Relaxed structures: C2/m Sr2Ru3O10(100) on Fm-3m Cu(110)

2 cells of Sr2Ru3O10(100) on 8 of Cu(110), with [01-1] along [3-3-2]; the film is strained by +2.1% and −2.4% in the plane and +0.3% along its normal. The learned potential PET-MAD placed the film on the substrate, for up to three pairs of terminations. DFT then relaxed up to 6 Å on each side of the interface, with the rest of the substrate held and the rest of the film rigid, and the same atoms of each slab alone.

The interface (80 Cu, 60 O, 18 Ru and 12 Sr atoms), relaxed in r2SCAN+rVV10:
170
Lattice="-7.5718 -3.5694 0 5.0479 -7.1388 0 0 0 40.32" pbc="T T F"
Cu -3.782 -8.925 6.664
Cu -1.258 -8.925 6.664
Cu -6.306 -5.356 6.664
Cu -3.782 -5.356 6.664
Cu -1.258 -5.356 6.664
Cu 1.266 -5.356 6.664
Cu -3.782 -1.787 6.664
Cu -1.258 -1.787 6.664
Cu -5.044 -7.141 7.799
Cu -2.52 -7.141 7.799
Cu 0.004 -7.141 7.799
Cu 2.528 -7.141 7.799
Cu -7.568 -3.571 7.799
Cu -5.044 -3.571 7.799
Cu -2.52 -3.571 7.799
Cu 0.004 -3.571 7.799
Cu -3.781 -8.923 9.097
Cu -1.257 -8.923 9.097
Cu -6.305 -5.354 9.097
Cu -3.781 -5.354 9.097
Cu -1.257 -5.354 9.097
Cu 1.267 -5.354 9.097
Cu -3.781 -1.785 9.097
Cu -1.257 -1.785 9.097
Cu -5.046 -7.139 10.332
Cu -2.523 -7.139 10.332
Cu 0.001 -7.139 10.332
Cu 2.525 -7.139 10.332
Cu -7.57 -3.57 10.332
Cu -5.046 -3.57 10.332
Cu -2.523 -3.57 10.332
Cu 0.001 -3.57 10.332
Cu -1.262 -8.924 11.57
Cu -3.786 -5.354 11.57
Cu -1.262 -5.354 11.57
Cu 1.262 -5.354 11.57
Cu 3.786 -5.354 11.57
Cu -3.786 -1.785 11.57
Cu -1.262 -1.785 11.57
Cu 1.262 -1.785 11.57
Cu -2.523 -10.699 12.848
Cu 2.531 -7.152 12.832
Cu -5.047 -7.128 12.808
Cu -5.045 -3.56 12.822
Cu -2.512 -3.573 12.841
Cu 0.01 -3.578 12.847
Cu -2.528 -7.124 12.856
Cu -0.001 -7.149 12.851
Cu -1.274 -8.899 14.093
Cu -1.247 -5.372 14.086
Cu 1.265 -5.395 14.07
Cu 3.785 -5.357 14.066
Cu -6.303 -5.328 14.075
Cu -3.776 -5.312 14.13
Cu -3.773 -1.793 14.073
Cu -1.229 -1.794 14.08
Cu -5.038 -7.13 15.229
Cu 2.554 -7.179 15.328
Cu -5.071 -3.524 15.323
Cu -2.531 -10.662 15.402
Cu 0.037 -7.192 15.42
Cu -2.56 -7.114 15.395
Cu -2.455 -3.567 15.373
Cu 0.056 -3.586 15.368
Cu -6.347 -5.254 16.528
Cu -1.241 -8.911 16.62
Cu -1.187 -5.412 16.56
Cu 1.327 -5.388 16.579
Cu 3.772 -5.357 16.61
Cu -3.762 -1.932 16.59
Cu -1.193 -1.795 16.596
Cu -3.732 -5.11 16.692
Cu -4.975 -7.015 17.549
Cu 2.51 -7.34 17.75
Cu -2.502 -7.129 17.838
Cu 0.123 -3.719 17.869
Cu -2.2 -3.609 17.913
Cu -2.567 -10.459 18.014
Cu -0.032 -7.113 18.008
O -4.571 -5.374 18.483
Cu 1.207 -1.772 18.935
O 1.378 -7.562 19.242
O -1.611 -6.808 19.516
O -1.087 -3.99 19.538
Sr -4.512 -2.98 19.588
O -0.46 -1.243 19.583
Sr 2.183 -5.125 19.738
O -2.224 -9.498 19.822
O 1.235 -3.065 20.738
Ru -1.384 -5.545 21.02
Ru -0.758 -2.555 21.042
Ru -1.969 -7.941 21.104
O -3.892 -7.487 21.1
O -3.308 -4.878 21.05
O -2.681 -2.167 21.072
O 3.104 -6.696 21.234
Ru -0.089 -0.197 21.221
O -0.174 -8.564 21.269
O 0.557 -5.923 21.276
Ru 1.444 -7.633 21.41
O -5.71 -4.162 21.357
Ru -4.811 -5.859 21.577
O -1.08 -4.033 22.193
O -2.397 -9.362 22.392
O -1.711 -6.685 22.553
O -0.394 -1.478 22.635
O 1.536 -7.715 23.221
Sr 2.725 -5.246 23.247
Sr -3.539 -3.247 23.196
O -4.783 -6.08 23.305
Sr -0.363 -7.291 24.764
O 0.724 -4.73 24.786
O -5.586 -2.945 24.786
Sr 0.899 -1.937 24.764
O -3.559 -9.202 25.169
O -2.297 -3.848 25.169
O -2.877 -6.546 25.436
O -1.615 -1.192 25.436
O 1.746 -6.41 26.543
O -4.564 -4.625 26.543
O 2.422 -3.777 26.549
O -3.888 -1.992 26.549
Ru -3.319 -7.972 26.647
Ru 3.659 -6.85 26.637
Ru -2.651 -5.065 26.637
Ru 0.8 -4.734 26.641
Ru -5.51 -2.949 26.641
Ru -2.057 -2.618 26.647
O -1.4 -8.408 26.739
O -0.826 -5.688 26.733
O -7.136 -3.904 26.733
O -0.138 -3.054 26.739
O -3.098 -6.489 27.847
O -1.836 -1.135 27.847
O 3.901 -5.61 28.116
O -2.408 -3.825 28.116
Sr 0.7 -7.533 28.519
Sr -5.61 -5.749 28.519
O 0.87 -4.743 28.496
O -5.44 -2.958 28.496
Sr -2.307 -9.697 30.096
O -1.291 -7.167 30.141
Sr -1.045 -4.343 30.096
O -0.029 -1.813 30.141
O 2.193 -8.116 30.511
O -4.117 -6.331 30.511
O 2.857 -5.45 30.835
O -3.453 -3.665 30.835
O -0.199 -8.908 31.679
O 0.508 -6.202 31.657
O -5.802 -4.417 31.657
O 1.063 -3.554 31.679
Ru -4.615 -7.482 31.991
Ru -1.159 -7.175 31.951
Ru 2.294 -6.866 31.997
Ru -4.016 -5.081 31.997
Ru -3.353 -2.128 31.991
Ru 0.103 -1.821 31.951
O -2.752 -8.136 32.228
O 4.258 -7.286 32.2
O -2.052 -5.501 32.2
O -1.49 -2.782 32.228
O 2.451 -5.343 33.235
O -3.859 -3.558 33.235
O 1.823 -8.021 33.433
O -4.487 -6.236 33.433
Sr -1.269 -10.006 33.55
Sr -0.007 -4.652 33.55
O -0.686 -7.302 33.676
O 0.576 -1.948 33.676

The strained slab of C2/m Sr2Ru3O10(100) alone (60 O, 18 Ru and 12 Sr atoms), relaxed in r2SCAN+rVV10:
90
Lattice="-7.5718 -3.5694 0 5.0479 -7.1388 0 0 0 28" pbc="T T F"
O 1.088 -7.611 6.973
O -5.222 -5.827 6.974
Sr 1.648 -4.856 7.113
Sr -4.663 -3.073 7.113
O -1.464 -6.845 7.219
O -0.201 -1.49 7.22
O -2.083 -9.534 7.423
O -0.821 -4.179 7.424
O -3.884 -7.596 8.494
O 3.122 -6.724 8.478
O -3.188 -4.939 8.478
O -2.622 -2.242 8.493
Ru -1.934 -8.013 8.646
Ru -0.671 -2.658 8.646
Ru 1.521 -7.696 8.717
Ru -4.789 -5.911 8.718
Ru -1.333 -5.606 8.661
Ru -0.071 -0.252 8.661
O -0.141 -8.684 8.98
O 0.581 -5.97 8.954
O -5.729 -4.185 8.955
O 1.121 -3.33 8.981
O -2.468 -9.432 9.827
O -1.206 -4.078 9.825
O -1.806 -6.772 10.13
O -0.544 -1.417 10.13
O 1.631 -7.728 10.538
O -4.678 -5.943 10.539
Sr 2.653 -5.182 10.551
Sr -3.656 -3.396 10.551
Sr -0.349 -7.379 12.12
O 0.738 -4.818 12.143
O -5.572 -3.034 12.143
Sr 0.913 -2.025 12.12
O 4.027 -5.721 12.526
O -2.282 -3.936 12.526
O -2.863 -6.634 12.793
O -1.601 -1.28 12.793
O 1.76 -6.498 13.9
O -4.55 -4.714 13.9
O 2.436 -3.865 13.906
O -3.874 -2.08 13.906
Ru -3.305 -8.06 14.004
Ru 3.673 -6.938 13.994
Ru -2.636 -5.154 13.994
Ru 0.814 -4.822 13.998
Ru -5.495 -3.037 13.998
Ru -2.043 -2.706 14.004
O -1.386 -8.496 14.096
O -0.812 -5.777 14.09
O -7.122 -3.992 14.09
O -0.124 -3.142 14.096
O -3.084 -6.577 15.204
O -1.822 -1.223 15.204
O 3.915 -5.698 15.473
O -2.394 -3.913 15.473
Sr 0.714 -7.622 15.876
Sr -5.596 -5.837 15.876
O 0.884 -4.831 15.853
O -5.426 -3.047 15.853
Sr -2.292 -9.786 17.453
O -1.277 -7.256 17.498
Sr -1.031 -4.432 17.453
O -0.015 -1.902 17.498
O 2.207 -8.204 17.868
O -4.103 -6.419 17.868
O 2.871 -5.538 18.192
O -3.439 -3.754 18.192
O -0.185 -8.996 19.036
O 0.522 -6.29 19.013
O -5.788 -4.505 19.013
O 1.077 -3.642 19.036
Ru -4.601 -7.571 19.348
Ru -1.145 -7.263 19.308
Ru -3.339 -2.217 19.348
Ru 0.117 -1.909 19.308
Ru 2.308 -6.954 19.353
Ru -4.002 -5.17 19.353
O -2.738 -8.224 19.585
O 4.272 -7.374 19.557
O -2.038 -5.59 19.557
O -1.476 -2.87 19.585
O 2.465 -5.431 20.592
O -3.845 -3.647 20.592
O 1.837 -8.109 20.79
O -4.473 -6.324 20.79
Sr -1.255 -10.094 20.907
Sr 0.007 -4.74 20.907
O -0.672 -7.39 21.033
O 0.59 -2.036 21.033
